Relaxed structures: P63/mmc Pr(0001) on P-3m1 La2O3(0001)

13 cells of Pr(0001) on 12 of La2O3(0001), with [2-750] along [1-100]; the film is strained by +1.1% and +1.1% in the plane and −1.5% along its normal. The learned potential PET-MAD placed the film on the substrate, for up to three pairs of terminations. DFT then relaxed up to 6 Å on each side of the interface, with the rest of the substrate held and the rest of the film rigid, and the same atoms of each slab alone.

The strained slab of P63/mmc Pr(0001) alone (Pr52), relaxed in r2SCAN+rVV10:
52
Lattice="0 13.5935 0 -11.7723 -6.7967 0 0 0 22.4" pbc="T T F"
Pr -6.279 -1.675 6.828
Pr -9.938 -0.622 6.836
Pr -3.592 0.945 6.849
Pr -7.202 2.018 6.839
Pr -10.803 3.04 6.846
Pr -0.844 3.587 6.827
Pr -8.105 5.64 6.831
Pr -1.754 7.219 6.845
Pr -5.38 8.292 6.848
Pr -2.694 10.89 6.829
Pr -9.013 -4.263 6.852
Pr -4.496 4.609 6.851
Pr -11.729 6.71 6.86
Pr -6.875 -3.725 9.677
Pr -10.503 -2.684 9.677
Pr -4.163 -1.12 9.671
Pr -7.783 -0.073 9.668
Pr -11.401 0.971 9.679
Pr -1.446 1.497 9.674
Pr -5.072 2.544 9.68
Pr -8.688 3.591 9.677
Pr -2.353 5.158 9.678
Pr -5.973 6.207 9.677
Pr -9.598 7.248 9.679
Pr -3.253 8.817 9.683
Pr -0.541 11.431 9.665
Pr -8.961 -4.266 12.762
Pr -6.245 -1.652 12.762
Pr -9.867 -0.606 12.762
Pr -3.528 0.962 12.762
Pr -7.15 2.008 12.762
Pr -10.772 3.054 12.762
Pr -0.811 3.576 12.762
Pr -4.434 4.622 12.762
Pr -8.056 5.668 12.762
Pr -11.678 6.713 12.762
Pr -1.717 7.236 12.762
Pr -5.339 8.282 12.762
Pr -2.622 10.896 12.762
Pr -11.098 -4.79 15.516
Pr -8.381 -2.176 15.516
Pr -2.042 -0.608 15.516
Pr -5.665 0.438 15.516
Pr -9.287 1.483 15.516
Pr -2.948 3.052 15.516
Pr -6.57 4.098 15.516
Pr -10.192 5.143 15.516
Pr -0.231 5.666 15.516
Pr -3.853 6.712 15.516
Pr -7.476 7.757 15.516
Pr -1.137 9.326 15.516
Pr -4.759 10.372 15.516
